Relaxed surfaces of LaPLi (P63/mmc)

Miller indices refer to the conventional cell with roughly a = 4.3 Å, c = 7.7 Å. A slab's termination, or an adsorbate's site, needn't be the most stable one. Unless it was free, the lattice is the bulk crystal's, which may come from another functional.

A (0001) slab (2 La, 2 Li and 2 P atoms, net moment 0.4 μB), relaxed in RPBE with the first 3 atoms held:
6
Lattice="4.2506 0 0 -2.1253 3.6811 0 0 0 21.7956" pbc="T T F"
La 0 0 9.872
P 2.125 1.227 11.924
Li 0 2.454 11.924
Li 2.125 1.227 7.528
P 0 2.454 8.359
La 0 0 13.96

A (0001) slab (2 La, 2 Li and 2 P atoms, net moment 0.2 μB), relaxed in RPBE with the first 3 atoms held:
6
Lattice="4.2506 0 0 -2.1253 3.6811 0 0 0 21.7956" pbc="T T F"
Li 2.125 1.227 6.274
P 0 2.454 7.108
La 0 0 8.622
Li 0 2.454 10.824
P 2.125 1.227 10.877
La 0 0 12.843

A (0001) slab (2 La, 2 Li and 2 P atoms), relaxed in RPBE with the first 3 atoms held:
6
Lattice="4.2506 0 0 -2.1253 3.6811 0 0 0 21.7956" pbc="T T F"
La 0 0 6.591
P 2.125 1.227 8.622
Li 0 2.454 8.622
La 0 0 10.845
P 0 2.454 12.363
Li 2.125 1.227 13.203

A (0001) slab with N added as an adsorbate (6 La, 6 Li, 1 N and 6 P atoms, net moment 1 μB), relaxed in RPBE with the first 9 atoms held:
19
Lattice="0 7.3622 0 -6.3759 3.6811 0 0 0 21.7956" pbc="T T F"
Li -2.125 1.227 6.274
Li -4.251 4.908 6.274
Li 0 4.908 6.274
P -4.251 2.454 7.108
P 0 2.454 7.108
P -2.125 6.135 7.108
La 0 0 8.622
La -2.125 3.681 8.622
La -4.251 7.362 8.622
Li 0 2.454 10.811
P -4.246 4.905 10.812
P 0 4.913 10.812
P -2.13 8.587 10.812
Li -4.251 2.454 10.898
Li -2.125 6.135 10.898
La 0 0.234 12.889
La -1.923 3.564 12.889
La -4.453 7.245 12.889
N 0 2.454 13.329
